Relaxed structures from a DFT study of MoBr4 (C2/m)

They can include metastable forms and reference structures, such as a clean host or a free molecule. Learned potentials proposed many of the starting structures, and made any amorphous part.

A crystal (MoBr4), relaxed in rev-vdW-DF2:
{"group": "P2/c", "cell": {"a": 5.916, "b": 11.186, "c": 13.574, "beta": 115.19}, "sites": [["Br", "4g", 0.1945, 0.4213, 0.6247], ["Br", "4g", 0.2058, 0.2546, 0.1187], ["Br", "4g", 0.2153, 0.063, 0.6383], ["Br", "4g", 0.2767, 0.409, 0.3568], ["Br", "4g", 0.2947, 0.0812, 0.3826], ["Br", "4g", 0.3085, 0.2618, 0.8672], ["Mo", "2e", 0, 0.2274, 0.25], ["Mo", "2e", 0, 0.3987, 0.75], ["Mo", "2f", 0.5, 0.101, 0.25]]}

A crystal (MoBr4, net moment 0.1 μB), relaxed in rev-vdW-DF2:
{"group": "P2/c", "cell": {"a": 6.27, "b": 11.183, "c": 13.629, "beta": 117.12}, "sites": [["Br", "4g", 0.0422, 0.0867, 0.6215], ["Br", "4g", 0.0428, 0.4167, 0.632], ["Br", "4g", 0.0541, 0.2583, 0.1285], ["Br", "4g", 0.4321, 0.4182, 0.3679], ["Br", "4g", 0.4526, 0.0687, 0.3686], ["Br", "4g", 0.4596, 0.2513, 0.8744], ["Mo", "2e", 0, 0.245, 0.75], ["Mo", "2e", 0, 0.3974, 0.25], ["Mo", "2f", 0.5, 0.0825, 0.75]]}

A crystal (MoBr4), relaxed in rev-vdW-DF2:
{"group": "C2/m", "cell": {"a": 12.274, "b": 6.874, "c": 8.716, "beta": 131.99}, "sites": [["Br", "4i", 0.1888, 0, 0.1518], ["Br", "4i", 0.2255, 0.5, 0.1813], ["Br", "8j", 0.0371, 0.2634, 0.3131], ["Mo", "4g", 0, 0.2956, 0]]}

A crystal (MoBr4), relaxed in rev-vdW-DF2:
{"group": "P-31m", "cell": {"a": 12.363, "c": 6.254}, "sites": [["Br", "6k", 0, 0.1531, 0.7434], ["Br", "6k", 0, 0.331, 0.2517], ["Br", "12l", 0.157, 0.4789, 0.7722], ["Mo", "6i", 0.1588, 0.3177, 0]]}

A crystal (MoBr4), relaxed in rev-vdW-DF2:
{"group": "P-31m", "cell": {"a": 12.787, "c": 6.137}, "sites": [["Br", "6k", 0, 0.1671, 0.769], ["Br", "6k", 0, 0.3305, 0.2442], ["Br", "12l", 0.1691, 0.4914, 0.7543], ["Mo", "6i", 0.1721, 0.3443, 0]]}
